Relaxed surfaces of NiCu2Sn3 (P63/mmc)

Miller indices refer to the conventional cell with roughly a = 4.0 Å, c = 15.1 Å. A slab's termination, or an adsorbate's site, needn't be the most stable one. Unless it was free, the lattice is the bulk crystal's, which may come from another functional.

A (21-30) slab with H added as an adsorbate (28 Cu, 1 H, 14 Ni and 42 Sn atoms), relaxed in RPBE with the first 42 atoms held:
85
Lattice="10.9626 0 0 0 15.5093 0 0 0 23.7738" pbc="T T F"
Sn 3.021 3.799 6.135
Sn 2.633 8.923 6.102
Sn 2.827 14.133 6.053
Sn 4.506 11.49 6.626
Sn 4.578 1.13 6.769
Sn 4.609 6.5 6.799
Cu 6.816 10.24 7.336
Cu 6.76 12.81 7.328
Cu 6.853 2.451 7.361
Cu 6.862 5.134 7.385
Ni 6.81 15.447 7.429
Ni 6.876 7.641 7.466
Sn 9.113 3.786 7.575
Sn 9.122 8.841 7.579
Sn 9.035 14.218 7.575
Sn 0.664 11.488 7.806
Cu 0.784 3.813 7.879
Cu 0.726 14.075 7.862
Sn 0.718 1.179 8.043
Ni 0.708 8.983 7.997
Sn 0.72 6.442 8.063
Cu 3.023 10.219 8.53
Cu 3.022 12.847 8.51
Ni 2.993 15.387 8.535
Cu 3.027 2.504 8.605
Cu 3.029 5.076 8.587
Ni 3.014 7.695 8.554
Sn 5.372 3.791 9.169
Sn 5.367 8.837 9.201
Sn 5.352 14.237 9.181
Sn 7.871 11.545 9.445
Sn 7.837 1.1 9.528
Sn 7.839 6.468 9.58
Cu 10.208 12.856 9.828
Ni 10.194 15.366 9.8
Cu 10.13 2.522 9.903
Cu 10.143 5.047 9.908
Ni 10.181 7.704 9.866
Cu 10.189 10.223 9.859
Sn 1.607 8.857 10.541
Sn 1.609 14.217 10.545
Sn 1.559 3.787 10.624
Sn 3.878 1.101 10.725
Sn 3.857 6.457 10.728
Sn 3.918 11.545 10.652
Cu 6.3 10.263 11.344
Cu 6.242 2.472 11.398
Cu 6.226 5.099 11.447
Cu 6.309 12.792 11.398
Ni 6.269 15.453 11.419
Ni 6.241 7.611 11.473
Sn 8.604 14.229 11.644
Sn 8.604 8.854 11.747
Sn 8.564 3.794 11.815
Sn 0.099 1.041 12.11
Sn 0.125 6.484 12.086
Sn 0.082 11.581 12.143
Cu 2.438 2.45 12.737
Ni 2.478 7.636 12.745
Cu 2.428 10.264 12.672
Cu 2.46 12.827 12.675
Ni 2.495 15.443 12.709
Cu 2.444 5.095 12.764
Sn 4.746 8.935 13.212
Sn 4.771 14.191 13.215
Ni 4.775 1.228 13.274
Cu 4.743 6.319 13.406
Cu 4.673 11.567 13.414
Sn 4.789 3.732 13.464
Sn 7.315 1.131 13.667
Sn 7.404 6.463 13.694
Sn 7.294 11.402 13.693
Ni 9.631 7.688 13.844
Cu 9.63 2.47 13.927
Cu 9.681 5.043 13.935
Cu 9.597 10.202 13.941
Ni 9.49 15.341 13.886
Cu 9.505 12.862 13.964
Sn 0.9 8.886 14.513
Sn 0.903 14.258 14.451
Sn 0.976 3.722 14.643
H 8.721 14.197 14.665
Sn 2.856 1.171 15.172
Sn 2.65 6.372 15.228
Sn 2.448 11.559 15.151

A (21-30) slab with H added as an adsorbate (28 Cu, 1 H, 14 Ni and 42 Sn atoms), relaxed in RPBE with the first 42 atoms held:
85
Lattice="10.9626 0 0 0 15.5093 0 0 0 23.7738" pbc="T T F"
Sn 3.021 3.799 6.135
Sn 2.633 8.923 6.102
Sn 2.827 14.133 6.053
Sn 4.506 11.49 6.626
Sn 4.578 1.13 6.769
Sn 4.609 6.5 6.799
Cu 6.816 10.24 7.336
Cu 6.76 12.81 7.328
Cu 6.853 2.451 7.361
Cu 6.862 5.134 7.385
Ni 6.81 15.447 7.429
Ni 6.876 7.641 7.466
Sn 9.113 3.786 7.575
Sn 9.122 8.841 7.579
Sn 9.035 14.218 7.575
Sn 0.664 11.488 7.806
Cu 0.784 3.813 7.879
Cu 0.726 14.075 7.862
Sn 0.718 1.179 8.043
Ni 0.708 8.983 7.997
Sn 0.72 6.442 8.063
Cu 3.023 10.219 8.53
Cu 3.022 12.847 8.51
Ni 2.993 15.387 8.535
Cu 3.027 2.504 8.605
Cu 3.029 5.076 8.587
Ni 3.014 7.695 8.554
Sn 5.372 3.791 9.169
Sn 5.367 8.837 9.201
Sn 5.352 14.237 9.181
Sn 7.871 11.545 9.445
Sn 7.837 1.1 9.528
Sn 7.839 6.468 9.58
Cu 10.208 12.856 9.828
Ni 10.194 15.366 9.8
Cu 10.13 2.522 9.903
Cu 10.143 5.047 9.908
Ni 10.181 7.704 9.866
Cu 10.189 10.223 9.859
Sn 1.607 8.857 10.541
Sn 1.609 14.217 10.545
Sn 1.559 3.787 10.624
Sn 3.871 1.099 10.727
Sn 3.866 6.464 10.724
Sn 3.9 11.543 10.656
Cu 6.234 2.462 11.437
Cu 6.301 10.278 11.371
Cu 6.29 12.801 11.368
Ni 6.254 15.448 11.395
Cu 6.216 5.111 11.472
Ni 6.24 7.625 11.454
Sn 8.539 3.79 11.71
Sn 8.606 8.864 11.735
Sn 8.601 14.219 11.686
Sn 0.1 1.135 12.119
Sn 0.113 6.43 12.135
Sn 0.097 11.547 12.104
Cu 2.488 2.463 12.723
Cu 2.495 5.097 12.741
Ni 2.47 7.632 12.741
Cu 2.433 10.262 12.674
Cu 2.434 12.829 12.689
Ni 2.452 15.454 12.721
Sn 4.739 8.938 13.209
Sn 4.738 14.191 13.194
Ni 4.77 1.223 13.276
Cu 4.75 6.324 13.411
Cu 4.681 11.568 13.404
Sn 4.814 3.731 13.51
Sn 7.284 0.996 13.717
Sn 7.365 6.573 13.721
Sn 7.323 11.534 13.69
Ni 9.629 7.685 13.845
Ni 9.562 15.41 13.807
Cu 9.583 10.2 13.912
Cu 9.568 12.898 13.886
Cu 9.514 2.504 13.998
Cu 9.56 5.041 14.002
Sn 0.896 8.884 14.507
Sn 0.863 14.253 14.468
Sn 1.016 3.748 14.606
H 8.757 3.784 14.71
Sn 2.842 1.162 15.167
Sn 2.661 6.385 15.219
Sn 2.447 11.557 15.153

A (21-30) slab with H added as an adsorbate (28 Cu, 1 H, 14 Ni and 42 Sn atoms), relaxed in RPBE with the first 42 atoms held:
85
Lattice="10.9626 0 0 0 15.5093 0 0 0 23.7738" pbc="T T F"
Sn 3.021 3.799 6.135
Sn 2.633 8.923 6.102
Sn 2.827 14.133 6.053
Sn 4.506 11.49 6.626
Sn 4.578 1.13 6.769
Sn 4.609 6.5 6.799
Cu 6.816 10.24 7.336
Cu 6.76 12.81 7.328
Cu 6.853 2.451 7.361
Cu 6.862 5.134 7.385
Ni 6.81 15.447 7.429
Ni 6.876 7.641 7.466
Sn 9.113 3.786 7.575
Sn 9.122 8.841 7.579
Sn 9.035 14.218 7.575
Sn 0.664 11.488 7.806
Cu 0.784 3.813 7.879
Cu 0.726 14.075 7.862
Sn 0.718 1.179 8.043
Ni 0.708 8.983 7.997
Sn 0.72 6.442 8.063
Cu 3.023 10.219 8.53
Cu 3.022 12.847 8.51
Ni 2.993 15.387 8.535
Cu 3.027 2.504 8.605
Cu 3.029 5.076 8.587
Ni 3.014 7.695 8.554
Sn 5.372 3.791 9.169
Sn 5.367 8.837 9.201
Sn 5.352 14.237 9.181
Sn 7.871 11.545 9.445
Sn 7.837 1.1 9.528
Sn 7.839 6.468 9.58
Cu 10.208 12.856 9.828
Ni 10.194 15.366 9.8
Cu 10.13 2.522 9.903
Cu 10.143 5.047 9.908
Ni 10.181 7.704 9.866
Cu 10.189 10.223 9.859
Sn 1.607 8.857 10.541
Sn 1.609 14.217 10.545
Sn 1.559 3.787 10.624
Sn 3.915 11.539 10.645
Sn 3.867 6.462 10.724
Sn 3.863 1.103 10.758
Cu 6.243 2.461 11.429
Cu 6.251 5.111 11.425
Cu 6.309 10.277 11.366
Cu 6.308 12.801 11.362
Ni 6.254 15.474 11.424
Ni 6.248 7.617 11.47
Sn 8.606 14.223 11.699
Sn 8.575 3.782 11.836
Sn 8.604 8.858 11.751
Sn 0.126 1.083 12.064
Sn 0.131 6.484 12.094
Sn 0.107 11.543 12.1
Ni 2.492 7.645 12.739
Cu 2.448 10.259 12.669
Cu 2.452 12.813 12.674
Ni 2.458 15.441 12.74
Cu 2.457 2.464 12.772
Cu 2.459 5.114 12.751
Sn 4.743 14.19 13.141
Sn 4.758 8.944 13.204
Sn 4.801 3.762 13.368
Cu 4.759 6.34 13.413
Cu 4.701 11.57 13.393
Ni 4.822 1.222 13.496
Sn 7.392 1.092 13.652
Sn 7.399 6.482 13.707
Sn 7.322 11.513 13.701
Ni 9.637 7.692 13.848
Ni 9.619 15.384 13.812
Cu 9.682 2.493 13.941
Cu 9.655 5.068 13.941
Cu 9.597 10.204 13.915
Cu 9.552 12.876 13.881
Sn 0.911 8.887 14.508
Sn 0.872 14.151 14.466
Sn 0.978 3.826 14.644
H 4.83 1.19 15.04
Sn 2.68 1.145 15.201
Sn 2.703 6.414 15.235
Sn 2.522 11.531 15.158

A (21-30) slab with S added as an adsorbate (28 Cu, 14 Ni, 1 S and 42 Sn atoms), relaxed in RPBE with the first 42 atoms held:
85
Lattice="10.9626 0 0 0 15.5093 0 0 0 23.7738" pbc="T T F"
Sn 3.021 3.799 6.135
Sn 2.633 8.923 6.102
Sn 2.827 14.133 6.053
Sn 4.506 11.49 6.626
Sn 4.578 1.13 6.769
Sn 4.609 6.5 6.799
Cu 6.816 10.24 7.336
Cu 6.76 12.81 7.328
Cu 6.853 2.451 7.361
Cu 6.862 5.134 7.385
Ni 6.81 15.447 7.429
Ni 6.876 7.641 7.466
Sn 9.113 3.786 7.575
Sn 9.122 8.841 7.579
Sn 9.035 14.218 7.575
Sn 0.664 11.488 7.806
Cu 0.784 3.813 7.879
Cu 0.726 14.075 7.862
Sn 0.718 1.179 8.043
Ni 0.708 8.983 7.997
Sn 0.72 6.442 8.063
Cu 3.023 10.219 8.53
Cu 3.022 12.847 8.51
Ni 2.993 15.387 8.535
Cu 3.027 2.504 8.605
Cu 3.029 5.076 8.587
Ni 3.014 7.695 8.554
Sn 5.372 3.791 9.169
Sn 5.367 8.837 9.201
Sn 5.352 14.237 9.181
Sn 7.871 11.545 9.445
Sn 7.837 1.1 9.528
Sn 7.839 6.468 9.58
Cu 10.208 12.856 9.828
Ni 10.194 15.366 9.8
Cu 10.13 2.522 9.903
Cu 10.143 5.047 9.908
Ni 10.181 7.704 9.866
Cu 10.189 10.223 9.859
Sn 1.607 8.857 10.541
Sn 1.609 14.217 10.545
Sn 1.559 3.787 10.624
Sn 3.85 1.102 10.727
Sn 3.852 6.463 10.719
Sn 3.899 11.542 10.655
Cu 6.275 2.464 11.4
Cu 6.258 5.099 11.439
Ni 6.234 7.622 11.441
Cu 6.309 10.281 11.358
Cu 6.298 12.793 11.356
Ni 6.25 15.445 11.378
Sn 8.604 8.873 11.729
Sn 8.601 14.205 11.681
Sn 8.607 3.788 11.854
Sn 0.083 1.096 12.081
Sn 0.098 6.468 12.094
Sn 0.111 11.546 12.098
Ni 2.472 7.633 12.736
Cu 2.439 10.256 12.681
Cu 2.437 12.831 12.694
Ni 2.451 15.456 12.729
Cu 2.414 2.45 12.782
Cu 2.422 5.117 12.797
Ni 4.773 1.216 13.234
Sn 4.755 8.939 13.188
Sn 4.751 14.179 13.162
Sn 4.827 3.723 13.387
Cu 4.762 6.314 13.354
Cu 4.682 11.564 13.41
Sn 7.287 0.986 13.67
Sn 7.374 6.568 13.676
Sn 7.319 11.533 13.698
Ni 9.631 7.724 13.834
Ni 9.563 15.364 13.8
Cu 9.591 10.22 13.911
Cu 9.576 12.872 13.887
Cu 9.606 5.154 14.049
Cu 9.535 2.39 14.052
Sn 0.902 8.881 14.521
Sn 0.868 14.248 14.487
Sn 1.669 3.772 15.057
Sn 3.016 1.02 15.222
Sn 2.448 11.556 15.152
Sn 2.878 6.569 15.284
S 10.195 3.758 15.687

A (21-30) slab with S added as an adsorbate (28 Cu, 14 Ni, 1 S and 42 Sn atoms), relaxed in RPBE with the first 42 atoms held:
85
Lattice="10.9626 0 0 0 15.5093 0 0 0 23.7738" pbc="T T F"
Sn 3.021 3.799 6.135
Sn 2.633 8.923 6.102
Sn 2.827 14.133 6.053
Sn 4.506 11.49 6.626
Sn 4.578 1.13 6.769
Sn 4.609 6.5 6.799
Cu 6.816 10.24 7.336
Cu 6.76 12.81 7.328
Cu 6.853 2.451 7.361
Cu 6.862 5.134 7.385
Ni 6.81 15.447 7.429
Ni 6.876 7.641 7.466
Sn 9.113 3.786 7.575
Sn 9.122 8.841 7.579
Sn 9.035 14.218 7.575
Sn 0.664 11.488 7.806
Cu 0.784 3.813 7.879
Cu 0.726 14.075 7.862
Sn 0.718 1.179 8.043
Ni 0.708 8.983 7.997
Sn 0.72 6.442 8.063
Cu 3.023 10.219 8.53
Cu 3.022 12.847 8.51
Ni 2.993 15.387 8.535
Cu 3.027 2.504 8.605
Cu 3.029 5.076 8.587
Ni 3.014 7.695 8.554
Sn 5.372 3.791 9.169
Sn 5.367 8.837 9.201
Sn 5.352 14.237 9.181
Sn 7.871 11.545 9.445
Sn 7.837 1.1 9.528
Sn 7.839 6.468 9.58
Cu 10.208 12.856 9.828
Ni 10.194 15.366 9.8
Cu 10.13 2.522 9.903
Cu 10.143 5.047 9.908
Ni 10.181 7.704 9.866
Cu 10.189 10.223 9.859
Sn 1.607 8.857 10.541
Sn 1.609 14.217 10.545
Sn 1.559 3.787 10.624
Sn 3.904 11.539 10.642
Sn 3.862 1.103 10.73
Sn 3.864 6.459 10.725
Cu 6.294 10.27 11.338
Cu 6.237 2.475 11.378
Cu 6.239 5.109 11.433
Cu 6.317 12.808 11.384
Ni 6.28 15.451 11.408
Ni 6.253 7.614 11.472
Sn 8.609 8.856 11.746
Sn 8.643 14.232 11.73
Sn 8.57 3.804 11.818
Sn 0.098 1.06 12.077
Sn 0.137 6.487 12.077
Sn 0.074 11.557 12.094
Ni 2.489 7.638 12.742
Cu 2.43 10.257 12.663
Cu 2.412 12.801 12.694
Ni 2.439 15.468 12.731
Cu 2.435 2.464 12.752
Cu 2.447 5.097 12.771
Sn 4.756 8.937 13.204
Sn 4.744 14.205 13.152
Ni 4.77 1.238 13.252
Cu 4.71 11.576 13.337
Sn 4.81 3.749 13.431
Cu 4.757 6.329 13.401
Sn 7.337 1.176 13.618
Sn 7.336 11.417 13.647
Sn 7.418 6.464 13.695
Ni 9.651 7.68 13.845
Cu 9.658 2.522 13.927
Cu 9.701 5.067 13.941
Cu 9.626 10.177 13.928
Ni 9.557 15.46 13.916
Cu 9.57 12.809 13.971
Sn 0.926 8.876 14.528
Sn 0.997 3.752 14.684
Sn 1.378 14.229 14.786
Sn 2.992 1.32 15.235
Sn 2.684 6.384 15.233
Sn 2.679 11.41 15.193
S 9.981 14.234 15.665

A (21-30) slab with S added as an adsorbate (28 Cu, 14 Ni, 1 S and 42 Sn atoms), relaxed in RPBE with the first 42 atoms held:
85
Lattice="10.9626 0 0 0 15.5093 0 0 0 23.7738" pbc="T T F"
Sn 3.021 3.799 6.135
Sn 2.633 8.923 6.102
Sn 2.827 14.133 6.053
Sn 4.506 11.49 6.626
Sn 4.578 1.13 6.769
Sn 4.609 6.5 6.799
Cu 6.816 10.24 7.336
Cu 6.76 12.81 7.328
Cu 6.853 2.451 7.361
Cu 6.862 5.134 7.385
Ni 6.81 15.447 7.429
Ni 6.876 7.641 7.466
Sn 9.113 3.786 7.575
Sn 9.122 8.841 7.579
Sn 9.035 14.218 7.575
Sn 0.664 11.488 7.806
Cu 0.784 3.813 7.879
Cu 0.726 14.075 7.862
Sn 0.718 1.179 8.043
Ni 0.708 8.983 7.997
Sn 0.72 6.442 8.063
Cu 3.023 10.219 8.53
Cu 3.022 12.847 8.51
Ni 2.993 15.387 8.535
Cu 3.027 2.504 8.605
Cu 3.029 5.076 8.587
Ni 3.014 7.695 8.554
Sn 5.372 3.791 9.169
Sn 5.367 8.837 9.201
Sn 5.352 14.237 9.181
Sn 7.871 11.545 9.445
Sn 7.837 1.1 9.528
Sn 7.839 6.468 9.58
Cu 10.208 12.856 9.828
Ni 10.194 15.366 9.8
Cu 10.13 2.522 9.903
Cu 10.143 5.047 9.908
Ni 10.181 7.704 9.866
Cu 10.189 10.223 9.859
Sn 1.607 8.857 10.541
Sn 1.609 14.217 10.545
Sn 1.559 3.787 10.624
Sn 3.934 11.549 10.645
Sn 3.881 1.106 10.718
Sn 3.849 6.457 10.735
Cu 6.226 2.488 11.374
Cu 6.304 10.269 11.361
Cu 6.318 12.784 11.427
Ni 6.268 15.467 11.412
Cu 6.225 5.111 11.455
Ni 6.235 7.629 11.489
Sn 8.603 14.225 11.634
Sn 8.605 8.846 11.715
Sn 8.563 3.798 11.808
Sn 0.109 6.482 12.088
Sn 0.08 11.568 12.132
Sn 0.056 1.009 12.151
Cu 2.406 2.446 12.74
Ni 2.457 7.64 12.74
Cu 2.412 10.278 12.671
Cu 2.474 12.835 12.674
Ni 2.499 15.454 12.697
Cu 2.415 5.095 12.772
Sn 4.71 8.94 13.202
Sn 4.787 14.205 13.221
Ni 4.751 1.239 13.266
Cu 4.723 6.329 13.412
Cu 4.682 11.569 13.382
Sn 4.753 3.744 13.455
Sn 7.281 1.164 13.646
Sn 7.384 6.463 13.711
Ni 9.605 7.692 13.832
Cu 9.596 2.478 13.943
Cu 9.663 5.049 13.941
Cu 9.51 10.187 13.905
Ni 9.409 15.298 13.935
Sn 7.254 11.585 13.983
Cu 9.673 12.784 13.996
Sn 0.865 8.91 14.498
Sn 0.939 14.301 14.458
Sn 0.955 3.716 14.655
Sn 2.444 11.556 15.149
S 8.09 13.952 15.142
Sn 2.86 1.2 15.186
Sn 2.616 6.394 15.219

A (21-30) slab (28 Cu, 14 Ni and 42 Sn atoms), relaxed in RPBE with the first 42 atoms held:
84
Lattice="10.9626 0 0 0 15.5093 0 0 0 23.7738" pbc="T T F"
Sn 3.021 3.799 6.135
Sn 2.633 8.923 6.102
Sn 2.827 14.133 6.053
Sn 4.506 11.49 6.626
Sn 4.578 1.13 6.769
Sn 4.609 6.5 6.799
Cu 6.816 10.24 7.336
Cu 6.76 12.81 7.328
Cu 6.853 2.451 7.361
Cu 6.862 5.134 7.385
Ni 6.81 15.447 7.429
Ni 6.876 7.641 7.466
Sn 9.113 3.786 7.575
Sn 9.122 8.841 7.579
Sn 9.035 14.218 7.575
Sn 0.664 11.488 7.806
Cu 0.784 3.813 7.879
Cu 0.726 14.075 7.862
Sn 0.718 1.179 8.043
Ni 0.708 8.983 7.997
Sn 0.72 6.442 8.063
Cu 3.023 10.219 8.53
Cu 3.022 12.847 8.51
Ni 2.993 15.387 8.535
Cu 3.027 2.504 8.605
Cu 3.029 5.076 8.587
Ni 3.014 7.695 8.554
Sn 5.372 3.791 9.169
Sn 5.367 8.837 9.201
Sn 5.352 14.237 9.181
Sn 7.871 11.545 9.445
Sn 7.837 1.1 9.528
Sn 7.839 6.468 9.58
Cu 10.208 12.856 9.828
Ni 10.194 15.366 9.8
Cu 10.13 2.522 9.903
Cu 10.143 5.047 9.908
Ni 10.181 7.704 9.866
Cu 10.189 10.223 9.859
Sn 1.607 8.857 10.541
Sn 1.609 14.217 10.545
Sn 1.559 3.787 10.624
Sn 3.867 1.103 10.731
Sn 3.862 6.46 10.728
Sn 3.908 11.543 10.652
Cu 6.247 2.47 11.415
Cu 6.229 5.101 11.447
Cu 6.305 10.275 11.371
Cu 6.294 12.802 11.37
Ni 6.26 15.458 11.406
Ni 6.247 7.613 11.473
Sn 8.604 8.857 11.749
Sn 8.599 14.221 11.698
Sn 8.567 3.789 11.83
Sn 0.116 1.08 12.07
Sn 0.131 6.484 12.088
Sn 0.113 11.546 12.1
Cu 2.453 2.461 12.745
Ni 2.491 7.637 12.742
Cu 2.451 10.26 12.672
Cu 2.452 12.83 12.688
Ni 2.471 15.447 12.722
Cu 2.456 5.095 12.765
Sn 4.761 8.935 13.222
Sn 4.761 14.196 13.207
Ni 4.769 1.229 13.276
Cu 4.753 6.32 13.41
Cu 4.7 11.568 13.4
Sn 4.808 3.733 13.474
Sn 7.324 1.083 13.689
Sn 7.41 6.468 13.698
Sn 7.339 11.533 13.689
Ni 9.64 7.69 13.844
Ni 9.573 15.399 13.809
Cu 9.633 2.484 13.936
Cu 9.687 5.056 13.942
Cu 9.602 10.205 13.911
Cu 9.587 12.889 13.885
Sn 0.909 8.886 14.505
Sn 0.877 14.248 14.47
Sn 0.98 3.738 14.648
Sn 2.475 11.555 15.148
Sn 2.848 1.164 15.176
Sn 2.662 6.381 15.228
